Relaxed structures from a DFT study of InMe3 adsorbed on amorphous Al2O3 with 7.2 F per nm²

They can include metastable forms and reference structures, such as a clean host or a free molecule. Learned potentials proposed many of the starting structures, and made any amorphous part.

A slab (Al36C3F8H15InO53), relaxed in r2SCAN+rVV10 with the first 52 atoms held:
116
Lattice="10.3634 0 0 -0.0736 10.699 0 0 0 32" pbc="T T F"
H 0.559 4.656 5
H 9.607 0.713 5.199
H 5.632 10.403 5.731
O 0.467 5.129 5.829
O 9.748 10.666 5.761
H 9.216 6.821 6.071
O 5.081 10.394 6.52
H 5.85 3.325 6.611
H 1.074 0.032 6.696
O 8.667 6.339 6.703
O 9.895 2.857 6.856
O 7.309 9.059 6.923
O 7.394 1.112 7.008
O 5.21 2.731 7.013
O 2.407 3.369 7.13
Al 9.449 4.684 7.081
Al 1.776 5.05 7.104
O 2.843 6.349 7.106
Al 8.641 10.293 7.097
O 1.708 0.529 7.281
Al 1.059 2.227 7.485
Al 5.694 1.061 7.626
O 7.882 4.029 7.639
O 9.609 8.793 7.656
Al 8.473 2.212 7.85
Al 5.698 9.097 7.78
Al 8.071 7.673 7.858
O 3.776 9.044 8.201
Al 3.864 3.176 8.336
O 0.419 4.942 8.326
O 9.387 0.712 8.424
Al 3.141 7.388 8.432
O 4.031 1.361 8.509
O 6.329 7.542 8.528
Al 2.936 10.63 8.5
O 5.972 10.427 8.972
Al 6.879 4.149 9.114
O 0.801 2.328 9.245
O 5.134 4.168 9.174
Al 10.305 8.272 9.16
O 1.593 7.613 9.329
O 9.011 7.104 9.36
O 7.605 2.534 9.503
O 2.728 4.054 9.619
Al 0.226 0.58 9.739
O 4.096 6.629 9.674
Al 0.954 4.024 9.782
O 1.936 10.629 9.955
O 7.274 5.504 10.122
Al 5.875 6.843 10.183
O 9.971 9.604 10.252
Al 4.009 4.947 10.604
Al 8.884 5.928 10.688
Al 5.895 10.093 10.682
O 10.07 4.587 10.885
Al 8.127 1.859 11.049
Al 1.996 7.243 11.046
O 9.803 1.277 11.223
O 6.337 8.379 11.223
O 7.006 0.572 11.476
O 2.482 5.625 11.539
O 5.214 5.723 11.65
O 0.331 7.46 11.668
Al 2.598 10.434 11.685
O 4.462 10.556 11.661
Al 10.086 9.144 11.907
O 2.777 8.537 11.989
O 8.027 3.259 12.114
O 2.289 1.445 12.309
O 5.185 2.519 12.297
O 8.636 5.946 12.462
O 0.902 10.2 12.591
Al 0.451 1.226 12.73
Al 9.498 4.324 12.732
Al 5.73 0.708 12.92
F 0.374 3.02 12.968
Al 7.054 8.457 12.962
O 8.839 8.541 12.958
Al 3.592 2.344 13.06
Al 6.605 3.207 13.182
Al 2.24 5.224 13.281
Al 9.913 6.95 13.325
Al 5.154 5.981 13.387
O 0.528 5.446 13.503
O 3.134 3.849 13.648
Al 2.741 8.131 13.727
O 6.616 9.997 13.698
O 3.462 6.518 13.857
O 6.469 7.079 13.894
F 4.259 1.027 14.048
O 9.514 1.168 14.026
O 6.807 1.699 14.046
O 6.108 4.639 14.038
F 1.041 7.888 14.169
O 8.687 4.088 14.431
Al 7.921 0.42 14.576
Al 7.538 5.561 14.741
F 3.41 9.278 14.69
F 8.964 6.777 14.882
Al 9.383 2.617 15.137
F 8.399 9.859 15.639
F 0.417 2.905 15.968
F 8.258 1.684 16.093
H 5.506 8.538 16.055
H 6.941 4.355 16.744
C 7.089 5.443 16.678
H 6.131 5.867 16.988
In 7.971 8.139 16.986
H 0.242 8.391 16.961
C 5.925 8.674 17.05
H 5.851 9.728 17.322
H 7.827 5.637 17.467
H 10.204 6.727 17.451
C 9.965 7.779 17.595
H 5.379 8.07 17.772
H 10.118 8.053 18.638

A slab (Al36C3F8H15InO53), relaxed in r2SCAN+rVV10 with the first 52 atoms held:
116
Lattice="10.3634 0 0 -0.0736 10.699 0 0 0 32" pbc="T T F"
H 0.559 4.656 5
H 9.607 0.713 5.199
H 5.632 10.403 5.731
O 0.467 5.129 5.829
O 9.748 10.666 5.761
H 9.216 6.821 6.071
O 5.081 10.394 6.52
H 5.85 3.325 6.611
H 1.074 0.032 6.696
O 8.667 6.339 6.703
O 9.895 2.857 6.856
O 7.309 9.059 6.923
O 7.394 1.112 7.008
O 5.21 2.731 7.013
O 2.407 3.369 7.13
Al 9.449 4.684 7.081
Al 1.776 5.05 7.104
O 2.843 6.349 7.106
Al 8.641 10.293 7.097
O 1.708 0.529 7.281
Al 1.059 2.227 7.485
Al 5.694 1.061 7.626
O 7.882 4.029 7.639
O 9.609 8.793 7.656
Al 8.473 2.212 7.85
Al 5.698 9.097 7.78
Al 8.071 7.673 7.858
O 3.776 9.044 8.201
Al 3.864 3.176 8.336
O 0.419 4.942 8.326
O 9.387 0.712 8.424
Al 3.141 7.388 8.432
O 4.031 1.361 8.509
O 6.329 7.542 8.528
Al 2.936 10.63 8.5
O 5.972 10.427 8.972
Al 6.879 4.149 9.114
O 0.801 2.328 9.245
O 5.134 4.168 9.174
Al 10.305 8.272 9.16
O 1.593 7.613 9.329
O 9.011 7.104 9.36
O 7.605 2.534 9.503
O 2.728 4.054 9.619
Al 0.226 0.58 9.739
O 4.096 6.629 9.674
Al 0.954 4.024 9.782
O 1.936 10.629 9.955
O 7.274 5.504 10.122
Al 5.875 6.843 10.183
O 9.971 9.604 10.252
Al 4.009 4.947 10.604
Al 8.884 5.928 10.688
Al 5.895 10.093 10.682
O 10.07 4.587 10.885
Al 8.127 1.859 11.049
Al 1.997 7.243 11.046
O 9.803 1.277 11.223
O 6.337 8.379 11.223
O 7.006 0.572 11.476
O 2.482 5.626 11.539
O 5.214 5.723 11.65
O 0.331 7.46 11.668
Al 2.598 10.434 11.685
O 4.462 10.556 11.662
Al 10.086 9.144 11.907
O 2.777 8.538 11.989
O 8.028 3.259 12.114
O 2.29 1.446 12.309
O 5.186 2.519 12.297
O 8.636 5.946 12.462
O 0.902 10.201 12.591
Al 0.452 1.227 12.729
Al 9.498 4.324 12.732
Al 5.73 0.708 12.921
F 0.375 3.021 12.967
Al 7.054 8.457 12.962
O 8.839 8.542 12.957
Al 3.592 2.344 13.06
Al 6.605 3.207 13.183
Al 2.24 5.224 13.281
Al 9.913 6.95 13.325
Al 5.154 5.981 13.387
O 0.529 5.447 13.503
O 3.135 3.849 13.647
Al 2.741 8.131 13.727
O 6.617 9.997 13.698
O 3.462 6.518 13.857
O 6.469 7.079 13.894
F 4.259 1.027 14.048
O 9.515 1.169 14.026
O 6.808 1.699 14.046
O 6.108 4.639 14.038
F 1.041 7.888 14.169
O 8.687 4.088 14.431
Al 7.922 0.42 14.576
Al 7.537 5.562 14.741
F 3.41 9.278 14.691
F 8.964 6.779 14.882
Al 9.383 2.617 15.137
F 8.405 9.858 15.636
F 0.417 2.907 15.969
F 8.259 1.683 16.093
H 5.513 8.543 16.057
H 6.943 4.357 16.748
C 7.093 5.444 16.68
H 6.137 5.87 16.993
In 7.979 8.14 16.986
H 0.248 8.441 17.024
C 5.934 8.68 17.052
H 5.863 9.734 17.323
H 10.229 6.74 17.383
H 7.835 5.638 17.465
C 9.971 7.774 17.6
H 5.387 8.078 17.775
H 10.102 7.972 18.663

A slab (Al36C3F8H15InO53), relaxed in r2SCAN+rVV10 with the first 52 atoms held:
116
Lattice="10.3634 0 0 -0.0736 10.699 0 0 0 32" pbc="T T F"
H 0.559 4.656 5
H 9.607 0.713 5.199
H 5.632 10.403 5.731
O 0.467 5.129 5.829
O 9.748 10.666 5.761
H 9.216 6.821 6.071
O 5.081 10.394 6.52
H 5.85 3.325 6.611
H 1.074 0.032 6.696
O 8.667 6.339 6.703
O 9.895 2.857 6.856
O 7.309 9.059 6.923
O 7.394 1.112 7.008
O 5.21 2.731 7.013
O 2.407 3.369 7.13
Al 9.449 4.684 7.081
Al 1.776 5.05 7.104
O 2.843 6.349 7.106
Al 8.641 10.293 7.097
O 1.708 0.529 7.281
Al 1.059 2.227 7.485
Al 5.694 1.061 7.626
O 7.882 4.029 7.639
O 9.609 8.793 7.656
Al 8.473 2.212 7.85
Al 5.698 9.097 7.78
Al 8.071 7.673 7.858
O 3.776 9.044 8.201
Al 3.864 3.176 8.336
O 0.419 4.942 8.326
O 9.387 0.712 8.424
Al 3.141 7.388 8.432
O 4.031 1.361 8.509
O 6.329 7.542 8.528
Al 2.936 10.63 8.5
O 5.972 10.427 8.972
Al 6.879 4.149 9.114
O 0.801 2.328 9.245
O 5.134 4.168 9.174
Al 10.305 8.272 9.16
O 1.593 7.613 9.329
O 9.011 7.104 9.36
O 7.605 2.534 9.503
O 2.728 4.054 9.619
Al 0.226 0.58 9.739
O 4.096 6.629 9.674
Al 0.954 4.024 9.782
O 1.936 10.629 9.955
O 7.274 5.504 10.122
Al 5.875 6.843 10.183
O 9.971 9.604 10.252
Al 4.009 4.947 10.604
Al 8.864 5.955 10.684
Al 5.923 10.066 10.667
O 10.048 4.673 10.822
Al 8.167 1.802 11.033
Al 1.993 7.268 11.047
O 6.348 8.363 11.209
O 9.844 1.242 11.254
O 7.087 0.477 11.491
O 2.474 5.65 11.514
O 5.215 5.695 11.647
O 4.508 10.551 11.637
O 0.336 7.49 11.699
Al 2.65 10.428 11.67
Al 10.083 9.216 11.935
O 2.809 8.536 11.993
O 8.133 3.206 12.093
O 2.469 1.446 12.269
O 5.372 2.474 12.314
F 0.729 3.185 12.387
O 8.642 5.894 12.505
O 0.963 10.244 12.57
Al 0.661 1.341 12.705
Al 9.64 4.223 12.655
Al 5.805 0.673 12.894
O 8.82 8.517 12.93
Al 3.75 2.363 13.01
Al 7.028 8.492 12.962
Al 2.267 5.215 13.232
Al 6.793 3.131 13.264
Al 9.984 6.972 13.344
Al 5.097 5.87 13.388
O 3.37 3.947 13.496
O 0.556 5.417 13.501
Al 2.762 8.146 13.734
O 6.476 7.011 13.768
O 6.409 9.907 13.783
O 3.453 6.52 13.866
O 6.208 4.615 14.029
F 4.341 1.076 14.07
O 6.918 1.599 14.071
Al 7.702 5.635 14.094
O 10.21 1.671 14.172
F 1.051 7.882 14.182
O 8.683 4.062 14.343
F 3.397 9.286 14.726
F 8.944 6.697 14.853
Al 7.315 0.258 15.14
Al 9.447 2.706 15.285
F 8.562 9.839 15.424
F 8.311 1.622 16.101
H 6.466 7.372 16.233
H 5.48 0.824 16.345
F 10.3 3.389 16.538
H 5.263 9.819 16.586
C 5.969 10.643 16.697
H 7.696 6.548 17.248
C 6.961 7.352 17.204
In 7.915 9.243 17.46
H 6.149 0.191 17.762
H 6.216 7.198 17.984
H 10.095 10.684 17.966
C 9.217 10.496 18.583
H 8.794 0.746 18.773
H 9.518 10.037 19.523

A slab (Al36C3F8H15InO53), relaxed in r2SCAN+rVV10 with the first 52 atoms held:
116
Lattice="10.3634 0 0 -0.0736 10.699 0 0 0 32" pbc="T T F"
H 0.559 4.656 5
H 9.607 0.713 5.199
H 5.632 10.403 5.731
O 0.467 5.129 5.829
O 9.748 10.666 5.761
H 9.216 6.821 6.071
O 5.081 10.394 6.52
H 5.85 3.325 6.611
H 1.074 0.032 6.696
O 8.667 6.339 6.703
O 9.895 2.857 6.856
O 7.309 9.059 6.923
O 7.394 1.112 7.008
O 5.21 2.731 7.013
O 2.407 3.369 7.13
Al 9.449 4.684 7.081
Al 1.776 5.05 7.104
O 2.843 6.349 7.106
Al 8.641 10.293 7.097
O 1.708 0.529 7.281
Al 1.059 2.227 7.485
Al 5.694 1.061 7.626
O 7.882 4.029 7.639
O 9.609 8.793 7.656
Al 8.473 2.212 7.85
Al 5.698 9.097 7.78
Al 8.071 7.673 7.858
O 3.776 9.044 8.201
Al 3.864 3.176 8.336
O 0.419 4.942 8.326
O 9.387 0.712 8.424
Al 3.141 7.388 8.432
O 4.031 1.361 8.509
O 6.329 7.542 8.528
Al 2.936 10.63 8.5
O 5.972 10.427 8.972
Al 6.879 4.149 9.114
O 0.801 2.328 9.245
O 5.134 4.168 9.174
Al 10.305 8.272 9.16
O 1.593 7.613 9.329
O 9.011 7.104 9.36
O 7.605 2.534 9.503
O 2.728 4.054 9.619
Al 0.226 0.58 9.739
O 4.096 6.629 9.674
Al 0.954 4.024 9.782
O 1.936 10.629 9.955
O 7.274 5.504 10.122
Al 5.875 6.843 10.183
O 9.971 9.604 10.252
Al 4.009 4.947 10.604
Al 8.884 5.928 10.688
Al 5.895 10.093 10.682
O 10.07 4.587 10.885
Al 8.126 1.859 11.049
Al 1.996 7.243 11.047
O 9.803 1.277 11.223
O 6.337 8.379 11.223
O 7.006 0.572 11.476
O 2.482 5.625 11.539
O 5.214 5.723 11.65
O 0.331 7.46 11.668
Al 2.597 10.434 11.685
O 4.461 10.556 11.661
Al 10.085 9.144 11.907
O 2.777 8.537 11.989
O 8.027 3.259 12.114
O 2.289 1.445 12.309
O 5.185 2.519 12.297
O 8.636 5.946 12.462
O 0.901 10.2 12.591
Al 0.451 1.226 12.73
Al 9.498 4.324 12.732
Al 5.729 0.708 12.92
F 0.374 3.02 12.968
Al 7.054 8.457 12.962
O 8.839 8.542 12.958
Al 3.591 2.344 13.06
Al 6.604 3.207 13.182
Al 2.24 5.224 13.281
Al 9.913 6.95 13.325
Al 5.154 5.981 13.387
O 0.528 5.446 13.503
O 3.134 3.849 13.648
Al 2.74 8.131 13.727
O 6.616 9.997 13.697
O 3.462 6.518 13.857
O 6.468 7.079 13.894
F 4.258 1.027 14.047
O 9.514 1.168 14.026
O 6.806 1.699 14.045
O 6.107 4.639 14.038
F 1.04 7.888 14.169
O 8.687 4.087 14.431
Al 7.92 0.42 14.576
Al 7.537 5.561 14.741
F 3.409 9.279 14.69
F 8.964 6.777 14.882
Al 9.383 2.617 15.137
F 8.397 9.86 15.64
F 0.417 2.905 15.969
H 5.502 8.555 16.044
F 8.257 1.684 16.092
H 6.94 4.355 16.745
C 7.09 5.443 16.679
H 6.133 5.867 16.992
In 7.96 8.141 16.987
H 0.229 8.438 17.015
C 5.914 8.68 17.044
H 5.841 9.731 17.326
H 10.208 6.743 17.404
H 7.831 5.635 17.466
C 9.952 7.781 17.604
H 5.362 8.07 17.755
H 10.085 7.997 18.663

A slab (Al36C3F8H15InO53), relaxed in r2SCAN+rVV10 with the first 52 atoms held:
116
Lattice="10.3634 0 0 -0.0736 10.699 0 0 0 32" pbc="T T F"
H 0.559 4.656 5
H 9.607 0.713 5.199
H 5.632 10.403 5.731
O 0.467 5.129 5.829
O 9.748 10.666 5.761
H 9.216 6.821 6.071
O 5.081 10.394 6.52
H 5.85 3.325 6.611
H 1.074 0.032 6.696
O 8.667 6.339 6.703
O 9.895 2.857 6.856
O 7.309 9.059 6.923
O 7.394 1.112 7.008
O 5.21 2.731 7.013
O 2.407 3.369 7.13
Al 9.449 4.684 7.081
Al 1.776 5.05 7.104
O 2.843 6.349 7.106
Al 8.641 10.293 7.097
O 1.708 0.529 7.281
Al 1.059 2.227 7.485
Al 5.694 1.061 7.626
O 7.882 4.029 7.639
O 9.609 8.793 7.656
Al 8.473 2.212 7.85
Al 5.698 9.097 7.78
Al 8.071 7.673 7.858
O 3.776 9.044 8.201
Al 3.864 3.176 8.336
O 0.419 4.942 8.326
O 9.387 0.712 8.424
Al 3.141 7.388 8.432
O 4.031 1.361 8.509
O 6.329 7.542 8.528
Al 2.936 10.63 8.5
O 5.972 10.427 8.972
Al 6.879 4.149 9.114
O 0.801 2.328 9.245
O 5.134 4.168 9.174
Al 10.305 8.272 9.16
O 1.593 7.613 9.329
O 9.011 7.104 9.36
O 7.605 2.534 9.503
O 2.728 4.054 9.619
Al 0.226 0.58 9.739
O 4.096 6.629 9.674
Al 0.954 4.024 9.782
O 1.936 10.629 9.955
O 7.274 5.504 10.122
Al 5.875 6.843 10.183
O 9.971 9.604 10.252
Al 4.009 4.947 10.604
Al 8.884 5.928 10.688
Al 5.895 10.093 10.682
O 10.07 4.587 10.885
Al 8.127 1.859 11.049
Al 1.996 7.243 11.046
O 9.803 1.277 11.223
O 6.337 8.379 11.223
O 7.006 0.572 11.476
O 2.482 5.626 11.539
O 5.214 5.723 11.65
O 0.331 7.46 11.668
Al 2.598 10.434 11.685
O 4.462 10.556 11.661
Al 10.086 9.144 11.907
O 2.777 8.537 11.989
O 8.028 3.259 12.114
O 2.29 1.446 12.309
O 5.186 2.519 12.297
O 8.636 5.946 12.462
O 0.902 10.2 12.591
Al 0.451 1.226 12.73
Al 9.498 4.324 12.732
Al 5.73 0.708 12.92
F 0.374 3.021 12.967
Al 7.054 8.457 12.962
O 8.839 8.542 12.957
Al 3.592 2.344 13.06
Al 6.605 3.207 13.182
Al 2.24 5.224 13.281
Al 9.913 6.95 13.324
Al 5.154 5.981 13.387
O 0.529 5.447 13.503
O 3.135 3.849 13.647
Al 2.741 8.131 13.727
O 6.617 9.997 13.698
O 3.462 6.518 13.857
O 6.468 7.079 13.894
F 4.259 1.027 14.048
O 9.515 1.168 14.026
O 6.807 1.699 14.046
O 6.108 4.639 14.038
F 1.041 7.888 14.169
O 8.687 4.088 14.431
Al 7.921 0.42 14.576
Al 7.537 5.561 14.741
F 3.411 9.278 14.69
F 8.964 6.778 14.881
Al 9.383 2.617 15.137
F 8.402 9.858 15.637
F 0.416 2.906 15.969
F 8.258 1.683 16.092
H 5.51 8.541 16.054
H 6.944 4.355 16.745
C 7.093 5.443 16.679
H 6.137 5.867 16.993
In 7.974 8.138 16.985
H 0.244 8.425 17
C 5.929 8.677 17.049
H 5.857 9.731 17.32
H 10.218 6.733 17.397
H 7.836 5.635 17.465
C 9.968 7.774 17.595
H 5.381 8.075 17.771
H 10.107 7.992 18.652

A slab (Al36C3F8H15InO53), relaxed in r2SCAN+rVV10 with the first 52 atoms held:
116
Lattice="10.3634 0 0 -0.0736 10.699 0 0 0 32" pbc="T T F"
H 0.559 4.656 5
H 9.607 0.713 5.199
H 5.632 10.403 5.731
O 0.467 5.129 5.829
O 9.748 10.666 5.761
H 9.216 6.821 6.071
O 5.081 10.394 6.52
H 5.85 3.325 6.611
H 1.074 0.032 6.696
O 8.667 6.339 6.703
O 9.895 2.857 6.856
O 7.309 9.059 6.923
O 7.394 1.112 7.008
O 5.21 2.731 7.013
O 2.407 3.369 7.13
Al 9.449 4.684 7.081
Al 1.776 5.05 7.104
O 2.843 6.349 7.106
Al 8.641 10.293 7.097
O 1.708 0.529 7.281
Al 1.059 2.227 7.485
Al 5.694 1.061 7.626
O 7.882 4.029 7.639
O 9.609 8.793 7.656
Al 8.473 2.212 7.85
Al 5.698 9.097 7.78
Al 8.071 7.673 7.858
O 3.776 9.044 8.201
Al 3.864 3.176 8.336
O 0.419 4.942 8.326
O 9.387 0.712 8.424
Al 3.141 7.388 8.432
O 4.031 1.361 8.509
O 6.329 7.542 8.528
Al 2.936 10.63 8.5
O 5.972 10.427 8.972
Al 6.879 4.149 9.114
O 0.801 2.328 9.245
O 5.134 4.168 9.174
Al 10.305 8.272 9.16
O 1.593 7.613 9.329
O 9.011 7.104 9.36
O 7.605 2.534 9.503
O 2.728 4.054 9.619
Al 0.226 0.58 9.739
O 4.096 6.629 9.674
Al 0.954 4.024 9.782
O 1.936 10.629 9.955
O 7.274 5.504 10.122
Al 5.875 6.843 10.183
O 9.971 9.604 10.252
Al 4.009 4.947 10.604
Al 8.884 5.928 10.688
Al 5.895 10.093 10.682
O 10.07 4.587 10.885
Al 8.127 1.859 11.049
Al 1.996 7.243 11.047
O 9.803 1.277 11.223
O 6.337 8.379 11.223
O 7.006 0.572 11.476
O 2.482 5.626 11.54
O 5.214 5.723 11.65
O 0.331 7.46 11.668
Al 2.598 10.434 11.685
O 4.462 10.556 11.661
Al 10.086 9.144 11.907
O 2.777 8.538 11.989
O 8.027 3.259 12.114
O 2.289 1.446 12.309
O 5.185 2.52 12.297
O 8.636 5.946 12.462
O 0.902 10.201 12.591
Al 0.451 1.227 12.729
Al 9.498 4.325 12.732
Al 5.73 0.708 12.92
F 0.374 3.021 12.967
Al 7.054 8.457 12.962
O 8.839 8.542 12.958
Al 3.592 2.344 13.06
Al 6.605 3.207 13.182
Al 2.24 5.225 13.281
Al 9.913 6.95 13.325
Al 5.154 5.981 13.387
O 0.528 5.447 13.503
O 3.134 3.849 13.648
Al 2.74 8.131 13.727
O 6.616 9.997 13.697
O 3.462 6.519 13.857
O 6.468 7.08 13.894
F 4.259 1.027 14.048
O 9.514 1.169 14.026
O 6.807 1.699 14.045
O 6.107 4.639 14.038
F 1.04 7.888 14.17
O 8.687 4.088 14.431
Al 7.921 0.42 14.575
Al 7.537 5.562 14.742
F 3.409 9.279 14.69
F 8.964 6.779 14.882
Al 9.383 2.617 15.137
F 8.401 9.859 15.637
F 0.417 2.906 15.969
H 5.504 8.535 16.044
F 8.258 1.683 16.092
H 6.938 4.359 16.748
C 7.093 5.446 16.68
H 6.14 5.875 16.997
In 7.965 8.143 16.986
C 5.919 8.681 17.04
H 0.231 8.474 17.058
H 5.845 9.736 17.302
H 10.228 6.759 17.37
H 7.839 5.635 17.462
C 9.956 7.785 17.61
H 5.37 8.084 17.765
H 10.074 7.957 18.679

A slab (Al36C3F8H15InO53), relaxed in r2SCAN+rVV10 with the first 52 atoms held:
116
Lattice="10.3634 0 0 -0.0736 10.699 0 0 0 32" pbc="T T F"
H 0.559 4.656 5
H 9.607 0.713 5.199
H 5.632 10.403 5.731
O 0.467 5.129 5.829
O 9.748 10.666 5.761
H 9.216 6.821 6.071
O 5.081 10.394 6.52
H 5.85 3.325 6.611
H 1.074 0.032 6.696
O 8.667 6.339 6.703
O 9.895 2.857 6.856
O 7.309 9.059 6.923
O 7.394 1.112 7.008
O 5.21 2.731 7.013
O 2.407 3.369 7.13
Al 9.449 4.684 7.081
Al 1.776 5.05 7.104
O 2.843 6.349 7.106
Al 8.641 10.293 7.097
O 1.708 0.529 7.281
Al 1.059 2.227 7.485
Al 5.694 1.061 7.626
O 7.882 4.029 7.639
O 9.609 8.793 7.656
Al 8.473 2.212 7.85
Al 5.698 9.097 7.78
Al 8.071 7.673 7.858
O 3.776 9.044 8.201
Al 3.864 3.176 8.336
O 0.419 4.942 8.326
O 9.387 0.712 8.424
Al 3.141 7.388 8.432
O 4.031 1.361 8.509
O 6.329 7.542 8.528
Al 2.936 10.63 8.5
O 5.972 10.427 8.972
Al 6.879 4.149 9.114
O 0.801 2.328 9.245
O 5.134 4.168 9.174
Al 10.305 8.272 9.16
O 1.593 7.613 9.329
O 9.011 7.104 9.36
O 7.605 2.534 9.503
O 2.728 4.054 9.619
Al 0.226 0.58 9.739
O 4.096 6.629 9.674
Al 0.954 4.024 9.782
O 1.936 10.629 9.955
O 7.274 5.504 10.122
Al 5.875 6.843 10.183
O 9.971 9.604 10.252
Al 4.009 4.947 10.604
Al 8.89 5.92 10.68
Al 5.872 10.123 10.673
O 10.069 4.566 10.883
Al 8.122 1.879 11.057
Al 1.973 7.23 11.053
O 9.788 1.272 11.222
O 6.341 8.42 11.166
O 6.978 0.61 11.477
O 2.467 5.611 11.543
O 4.443 10.601 11.643
O 5.21 5.714 11.687
O 0.309 7.448 11.68
Al 2.589 10.428 11.676
Al 10.064 9.122 11.911
O 2.774 8.526 11.99
O 8.013 3.28 12.122
O 2.268 1.434 12.307
O 5.16 2.606 12.339
O 8.617 5.929 12.428
O 0.899 10.172 12.579
Al 0.435 1.186 12.724
Al 9.496 4.315 12.728
Al 5.721 0.799 12.89
Al 6.999 8.537 12.9
F 0.348 2.974 12.984
O 8.789 8.539 12.958
Al 3.546 2.355 13.069
Al 6.603 3.296 13.205
Al 2.211 5.21 13.293
Al 9.82 6.922 13.349
Al 5.172 6.068 13.431
O 0.493 5.44 13.505
O 3.069 3.825 13.706
Al 2.702 8.087 13.714
O 6.532 10.068 13.688
O 3.408 6.483 13.873
O 6.063 7.48 13.882
F 4.239 1.026 14.02
O 9.509 1.053 14.032
O 6.798 1.768 14.051
O 6.276 4.797 14.113
F 1.008 7.886 14.178
O 8.811 3.939 14.467
Al 7.863 0.462 14.664
F 3.454 9.223 14.678
F 8.809 6.63 14.864
Al 9.544 2.485 15.139
Al 7.745 5.195 15.155
F 7.941 9.822 15.739
In 5.594 9.083 15.834
F 0.631 2.698 15.888
H 5.703 1.189 16.129
F 8.342 1.673 16.105
H 5.232 6.352 16.34
C 5.362 0.335 16.706
H 4.287 0.44 16.861
C 4.994 7.28 16.851
H 3.909 7.36 16.952
C 7.523 5.068 17.07
H 6.627 4.521 17.372
H 8.382 4.532 17.49
H 7.497 6.041 17.563
H 5.867 0.332 17.673
H 5.427 7.251 17.851

A slab (Al36C3F8H15InO53), relaxed in r2SCAN+rVV10 with the first 52 atoms held:
116
Lattice="10.3634 0 0 -0.0736 10.699 0 0 0 32" pbc="T T F"
H 0.559 4.656 5
H 9.607 0.713 5.199
H 5.632 10.403 5.731
O 0.467 5.129 5.829
O 9.748 10.666 5.761
H 9.216 6.821 6.071
O 5.081 10.394 6.52
H 5.85 3.325 6.611
H 1.074 0.032 6.696
O 8.667 6.339 6.703
O 9.895 2.857 6.856
O 7.309 9.059 6.923
O 7.394 1.112 7.008
O 5.21 2.731 7.013
O 2.407 3.369 7.13
Al 9.449 4.684 7.081
Al 1.776 5.05 7.104
O 2.843 6.349 7.106
Al 8.641 10.293 7.097
O 1.708 0.529 7.281
Al 1.059 2.227 7.485
Al 5.694 1.061 7.626
O 7.882 4.029 7.639
O 9.609 8.793 7.656
Al 8.473 2.212 7.85
Al 5.698 9.097 7.78
Al 8.071 7.673 7.858
O 3.776 9.044 8.201
Al 3.864 3.176 8.336
O 0.419 4.942 8.326
O 9.387 0.712 8.424
Al 3.141 7.388 8.432
O 4.031 1.361 8.509
O 6.329 7.542 8.528
Al 2.936 10.63 8.5
O 5.972 10.427 8.972
Al 6.879 4.149 9.114
O 0.801 2.328 9.245
O 5.134 4.168 9.174
Al 10.305 8.272 9.16
O 1.593 7.613 9.329
O 9.011 7.104 9.36
O 7.605 2.534 9.503
O 2.728 4.054 9.619
Al 0.226 0.58 9.739
O 4.096 6.629 9.674
Al 0.954 4.024 9.782
O 1.936 10.629 9.955
O 7.274 5.504 10.122
Al 5.875 6.843 10.183
O 9.971 9.604 10.252
Al 4.009 4.947 10.604
Al 8.888 5.925 10.684
Al 5.886 10.095 10.685
O 10.07 4.569 10.894
Al 1.998 7.243 11.045
Al 8.119 1.867 11.058
O 9.8 1.285 11.231
O 6.324 8.377 11.217
O 6.989 0.591 11.467
O 2.481 5.622 11.537
O 5.213 5.705 11.655
O 0.328 7.45 11.658
Al 2.592 10.437 11.685
O 4.446 10.576 11.651
Al 10.079 9.134 11.903
O 2.781 8.535 11.984
O 8.024 3.255 12.151
O 2.268 1.449 12.325
O 5.178 2.536 12.333
O 8.635 5.938 12.452
O 0.898 10.188 12.585
Al 0.43 1.2 12.745
Al 9.489 4.331 12.739
Al 5.727 0.715 12.918
O 8.827 8.536 12.939
Al 7.045 8.456 12.966
Al 3.577 2.341 13.077
F 0.32 2.991 13.072
Al 6.599 3.206 13.229
Al 2.238 5.223 13.272
Al 9.906 6.951 13.32
Al 5.148 5.972 13.387
O 0.525 5.432 13.499
O 3.087 3.831 13.686
Al 2.743 8.133 13.724
O 6.562 9.988 13.655
O 3.456 6.512 13.854
O 6.466 7.063 13.866
F 4.252 1.028 14.056
O 9.499 1.101 14.062
O 6.827 1.681 14.063
O 6.096 4.644 14.088
F 1.041 7.878 14.139
O 8.657 4.109 14.472
Al 7.861 0.317 14.64
Al 7.517 5.644 14.739
F 3.383 9.292 14.687
F 8.99 6.744 14.845
Al 9.264 2.558 15.072
F 8.206 9.815 15.723
F 8.216 1.695 16.128
F 0.146 3.102 16.111
H 1.229 6.052 16.056
H 6.221 6.513 16.515
C 7.062 5.82 16.683
H 0.238 7.32 16.817
C 0.701 6.346 16.96
H 6.634 4.957 17.193
In 9.589 4.875 17.328
H 7.652 6.405 17.404
H 1.394 6.373 17.8
H 7.821 2.986 18.086
C 8.572 3.546 18.635
H 9.299 2.852 19.055
H 8.102 4.122 19.432
